Relaxed structures: amorphous Zr81Al13Sc6 oxynitride with 50% N

A learned potential made each cell by melting and quenching, and DFT then relaxed it at 0 K.

A cell of the glass, with its volume free (Al5N29O29Sc2Zr31), relaxed in r2SCAN+rVV10:
96
Lattice="10.7067 0 0 0 10.7067 0 0 0 10.7067" pbc="T T T"
O 0.468 3.967 0.321
N 4.712 2.473 0.407
O 1.746 9.057 0.42
N 6.375 7.796 0.734
Zr 8.256 8.723 0.741
O 1.856 1.212 0.824
Zr 2.532 7.107 0.793
Zr 7.28 5.852 1.015
Al 6.134 1.393 1.052
Zr 0.127 2.171 1.228
N 6.612 10.287 1.219
N 8.764 4.284 1.345
Zr 4.547 4.341 1.358
Zr 10.423 5.687 1.599
N 8.988 7.158 1.839
O 9.573 9.965 1.764
Zr 2.641 10.264 1.829
N 3.622 8.263 2.366
O 3.048 5.613 2.537
O 1.068 7.283 2.524
O 6.851 1.873 2.645
N 6.289 5.051 2.58
O 4.454 0.226 2.73
N 9.578 1.944 2.839
Zr 5.453 9.073 2.786
Zr 8.333 0.356 2.882
O 1.533 2.325 3.056
N 4.303 3.316 3.249
Zr 8.314 3.668 3.3
O 0.144 4.559 3.274
Zr 10.599 8.884 3.323
Al 2.519 7.049 3.599
N 1.475 10.216 3.562
O 7.457 8.985 3.68
Zr 2.395 3.988 3.882
Zr 5.185 1.729 4.113
Zr 0.36 1.439 4.468
Zr 5.62 4.808 4.539
N 9.485 10.554 4.546
N 8.655 5.247 4.754
O 1.637 5.844 4.819
Sc 8.242 7.189 4.856
N 6.681 3.162 4.967
N 10.393 7.897 5.126
O 2.91 7.999 5.101
N 5.172 9.431 5.082
O 6.034 6.703 5.311
Al 7.013 9.641 5.302
O 9.641 2.84 5.376
Zr 10.516 4.79 5.445
Sc 2.797 10.215 5.359
O 3.795 4.503 5.477
O 1.444 3.172 5.584
O 6.78 0.646 5.708
N 3.855 1.344 5.681
O 0.998 0.355 6.203
Zr 8.023 2.19 6.387
Zr 4.668 7.835 6.36
Zr 9.968 9.69 6.42
Zr 1.436 7.192 6.496
N 8.009 8.653 6.477
Zr 3.369 3.051 6.903
Zr 5.115 0.274 7.162
N 3.681 9.566 7.44
N 9.166 0.662 7.54
N 0.351 5.747 7.476
O 3.221 6.789 7.555
N 0.603 8.557 7.873
O 4.703 4.442 7.966
N 7.599 2.856 8.246
Al 7.377 8.75 8.158
N 4.52 1.81 8.306
O 5.886 7.717 8.304
Zr 0.195 1.594 8.362
O 10.3 3.55 8.489
N 2.105 2.924 8.573
N 6.656 10.356 8.79
O 1.666 0.35 9.039
Zr 10.103 7.01 8.951
Zr 2.253 9.19 9.012
Al 8.059 0.993 9.118
Zr 5.796 3.158 9.239
Zr 4.636 6.075 9.177
Zr 1.358 4.692 9.296
O 8.623 8.461 9.421
O 8.73 5.668 9.695
Zr 3.154 1.631 9.93
Zr 8.848 3.618 9.907
O 3.773 7.887 9.989
N 9.775 1.558 10.166
Zr 5.448 9.252 10.206
N 5.942 4.933 10.401
N 0.686 6.58 10.43
O 7.234 1.996 10.495
N 3.175 5.275 10.482
O 3.9 10.467 10.547

A cell of the glass, with its volume free (Al5N31O30Sc2Zr33), relaxed in r2SCAN+rVV10:
101
Lattice="10.8948 0 0 0 10.8948 0 0 0 10.8948" pbc="T T T"
O 3.013 8.422 0.132
N 2.247 0.858 0.275
Zr 2.104 5.069 0.316
O 0.523 6.778 0.26
O 6.538 7.662 0.36
N 3.44 3.525 0.451
Zr 8.577 1.56 0.874
Zr 6.573 9.731 1.027
Zr 10.085 4.791 1.238
O 3.99 6.217 1.276
Zr 9.7 7.939 1.279
N 4.665 10.207 1.429
Al 3.154 1.999 1.495
O 6.866 3.939 1.544
Zr 4.907 4.414 1.822
Zr 1.006 10.71 1.798
N 10.091 0.8 2.068
O 7.356 0.587 2.249
Zr 3.72 8.494 2.224
O 8.083 8.906 2.228
O 4.75 2.261 2.298
N 9.22 3.285 2.262
N 1.004 4.549 2.259
N 8.987 6.29 2.274
N 10.687 9.062 2.666
N 1.92 1.738 2.832
N 2.378 9.742 3.185
Zr 0.039 2.388 3.29
O 6.253 5.689 3.26
O 5.407 8.041 3.285
Zr 7.74 4.247 3.457
Zr 9.196 10.408 3.534
Zr 7.575 7.38 3.59
Zr 5.801 1.169 3.731
O 3.973 4.594 3.654
N 2.769 7.071 3.73
Zr 1.953 5.182 3.942
Zr 1.076 8.343 4.168
O 6.504 10.303 4.368
N 0.146 0.42 4.453
Sc 2.317 0.563 4.482
N 6.743 2.807 4.697
Zr 4.67 6.707 4.701
O 8.759 8.63 4.744
O 8.319 5.735 4.863
O 0.525 6.304 5.028
N 4.179 1.436 5.134
N 10.691 3.23 5.312
O 8.718 0.265 5.493
Zr 4.516 3.529 5.5
O 6.491 7.7 5.684
O 5.578 5.236 5.822
N 2.72 4.693 5.948
Zr 9.87 4.99 6.037
Zr 7.395 9.679 6.014
N 1.373 8.661 6.102
Zr 10.427 1.075 6.282
O 1.813 1.319 6.404
O 3.814 7.382 6.506
Al 7.119 2.804 6.628
Zr 1.812 6.727 6.806
Zr 1.476 3.434 7.03
Zr 7.031 6.032 6.98
N 5.641 10.543 7.07
N 8.207 4.228 7.165
Zr 3.835 1.046 7.286
N 5.344 2.858 7.364
O 8.025 1.615 7.648
N 0.347 5.318 7.586
Zr 4.695 8.875 7.728
Al 1.389 9.504 7.68
O 8.71 6.926 7.807
O 10.864 10.547 7.851
O 10.816 2.436 7.996
O 8.081 9.727 8.085
N 3.049 10.091 8.258
N 2.705 2.683 8.498
N 5.921 6.95 8.476
O 1.136 7.94 8.649
Zr 6.657 0.487 8.861
Sc 9.066 3.053 8.867
Zr 10.113 6.282 9.196
Zr 7.434 8.16 9.342
Zr 4.488 3.222 9.366
N 4.846 1.225 9.558
O 3.053 6 9.571
N 5.525 9.376 9.626
Zr 9.741 10.273 9.585
Zr 1.058 2.176 9.912
O 7.424 2.63 10.14
N 9.347 8.118 10.108
N 10.006 1.367 10.196
N 8.854 4.993 10.2
Zr 4.76 6.871 10.285
N 0.531 4.063 10.409
O 5.619 4.873 10.377
Al 1.393 8.149 10.385
Zr 3.788 10.517 10.388
N 7.841 10.648 10.548
Al 7.252 4.309 10.739
O 0.477 9.595 10.86

A cell of the glass, with its volume free (Al5N29O29Sc2Zr31), relaxed in r2SCAN+rVV10:
96
Lattice="10.8277 0 0 0 10.8277 0 0 0 10.8277" pbc="T T T"
O 8.73 0.828 0.401
Zr 8.14 5.724 0.462
Zr 0.274 6.761 0.59
Zr 1.965 1.263 0.669
Zr 4.537 3.221 0.729
Zr 9.446 2.996 0.802
N 9.388 8.044 0.913
Zr 2.901 8.919 0.919
Zr 6.788 0.287 1.023
O 10.046 5.007 1.046
Zr 10.508 10.003 1.103
Zr 6.119 8.014 1.327
O 4.705 9.604 1.655
O 0.21 1.976 1.803
O 3.702 4.685 1.989
N 1.632 10.278 2.009
N 1.629 7.334 2.086
N 3.422 1.933 2.262
N 7.318 6.494 2.311
O 4.646 7.177 2.67
O 8.683 3.041 2.76
N 7.043 9.297 2.771
O 6.884 1.086 2.911
Zr 8.788 8.064 2.983
N 10.065 9.676 3.09
O 5.896 3.806 3.195
Zr 2.842 6.073 3.153
Sc 2.687 0.554 3.646
Al 7.176 2.665 3.603
Zr 10.308 2.082 3.779
Zr 3.842 3.32 3.773
Zr 1.011 8.732 3.809
Zr 5.02 9.14 3.842
O 10.163 6.836 3.879
O 2.023 4.275 3.957
Zr 6.204 5.913 3.967
O 3.027 9.445 4.159
Al 7.514 10.627 4.16
O 1.015 1.05 4.683
N 8.905 0.988 4.834
O 4.347 5.254 4.784
Al 9.656 5.543 4.971
N 5.823 10.571 5.034
N 10.19 3.716 5.08
N 5.595 7.641 5.145
O 7.902 5.736 5.184
N 2.056 6.868 5.175
N 3.52 1.872 5.261
O 6.885 2.666 5.414
O 8.105 9.278 5.457
Sc 1.221 4.76 5.764
N 0.431 9.124 5.78
Zr 3.881 6.77 6.163
Zr 9.706 10.232 6.234
Zr 5.354 1.415 6.272
Zr 8.746 2.605 6.421
Zr 1.718 1.724 6.535
Al 0.811 7.525 6.535
N 10.507 6.027 6.653
Zr 6.184 9.142 6.749
O 10.387 1.327 7.18
N 1.546 3.58 7.425
Zr 8.094 6.11 7.354
O 4.595 8.113 7.579
N 5.493 10.787 7.747
O 2.452 0.47 7.834
N 8.725 4.134 7.801
N 6.326 5.242 7.855
N 4.823 2.613 7.978
N 3.454 5.834 7.966
O 7.811 1.743 8.132
N 7.2 7.852 8.072
O 1.603 8.003 8.07
N 9.558 9.82 8.419
Zr 3.371 3.849 8.639
Zr 10.514 4.729 8.642
Zr 6.746 3.494 8.915
Zr 5.351 6.668 8.922
Zr 1.441 9.951 9.03
Zr 9.536 0.956 9.137
Al 2.447 6.856 9.116
Zr 4.421 0.839 9.241
N 9.283 6.407 9.409
Zr 8.463 8.402 9.552
O 10.307 2.96 9.762
O 1.256 5.77 9.855
O 4.944 4.562 10.019
N 0.398 0.419 10.255
N 3.046 2.58 10.298
O 3.643 7.475 10.302
N 2.995 10.457 10.331
O 6.628 6.884 10.538
O 0.982 8.603 10.632
N 5.708 1.587 10.743
O 6.959 9.424 10.736
N 7.698 3.834 10.808

A cell of the glass, with its volume free (Al6N30O29Sc2Zr31), relaxed in r2SCAN+rVV10:
98
Lattice="10.7893 0 0 0 10.7893 0 0 0 10.7893" pbc="T T T"
Zr 9.872 8.23 0.004
N 8.604 3.834 0.237
O 2.497 6.772 0.242
Zr 6.847 5.844 0.278
N 5.283 7.148 0.46
N 0.806 3.65 0.643
O 10.73 6.349 0.57
O 9.917 1.005 0.792
N 4.33 9.972 0.849
O 6.25 1.847 0.851
N 0.935 8.99 0.876
N 1.771 0.861 1.332
Zr 3.671 5.31 1.408
Zr 7.937 0.356 1.459
N 9.25 9.443 1.545
N 3.531 2.832 1.728
Zr 9.789 4.933 1.777
Al 5.341 2.915 2.003
N 5.64 4.729 1.997
N 8.035 6.211 1.997
Zr 1.451 7.322 2.078
Zr 5.12 8.488 2.199
O 6.826 9.679 2.234
Zr 0.189 10.478 2.281
Zr 3.77 0.484 2.38
N 1.967 5.126 2.585
Zr 1.57 2.833 2.686
N 3.422 7.317 2.733
Sc 8.2 8.236 2.836
O 8.265 1.55 3.068
N 10.491 3.752 3.324
N 10.55 6.741 3.357
N 5.36 1.789 3.499
Zr 6.702 5.606 3.504
O 4.166 9.704 3.639
O 1.134 9.276 3.799
O 0.146 1.133 3.861
O 2.61 1.16 3.952
Al 7.033 2.209 4.136
N 6.529 7.63 4.064
Zr 0.848 5.233 4.407
N 7.585 4.064 4.514
O 8.821 9.215 4.507
Zr 9.671 2.55 4.829
O 2.562 3.71 4.762
Zr 3.288 7.977 4.768
Zr 10.475 8.066 5.03
Zr 4.075 1.897 5.198
Zr 1.35 0.071 5.449
N 4.255 6.401 5.614
N 7.783 1.925 5.825
Al 3.603 4.722 5.836
N 1.393 6.939 5.775
Zr 7.467 8.32 5.812
O 4.974 3.55 5.885
N 10.67 4.096 6.057
N 8.986 7.039 6.2
N 2.924 9.413 6.293
O 5.196 0.582 6.446
O 10.682 1.421 6.417
Zr 7.029 3.927 6.566
N 0.196 9.514 6.614
N 2.564 1.354 6.665
Al 6.842 0.95 7.005
Zr 1.171 2.852 7.346
Al 4.849 6.739 7.325
O 2.837 4.181 7.392
Zr 9.952 5.559 7.377
N 7.755 10.127 7.384
O 6.221 7.855 7.474
Zr 1.614 8.15 7.519
O 5.567 5.172 7.697
Zr 3.666 10.751 7.726
Zr 9.698 0.067 7.775
O 8.303 4.645 7.91
O 6.377 2.451 8.019
O 3.508 7.245 8.366
Zr 4.506 3.688 8.65
O 0.428 6.764 8.66
O 0.177 4.123 8.773
O 8.856 1.751 8.895
Zr 7.03 9.036 8.994
O 2.417 9.555 9.053
O 5.083 9.704 9.072
N 1.044 1.576 9.188
N 10.135 9.69 9.393
N 4.185 1.575 9.464
Zr 7.262 2.664 9.96
O 5.985 4.221 10.047
O 7.978 7.496 10.029
N 3.179 4.342 10.13
Zr 1.309 5.33 10.055
Sc 3.77 8.189 10.179
Zr 1.092 10.518 10.226
O 7.035 0.015 10.255
Zr 10.237 2.604 10.288
Al 5.208 0.256 10.382
Zr 2.612 2.382 10.672
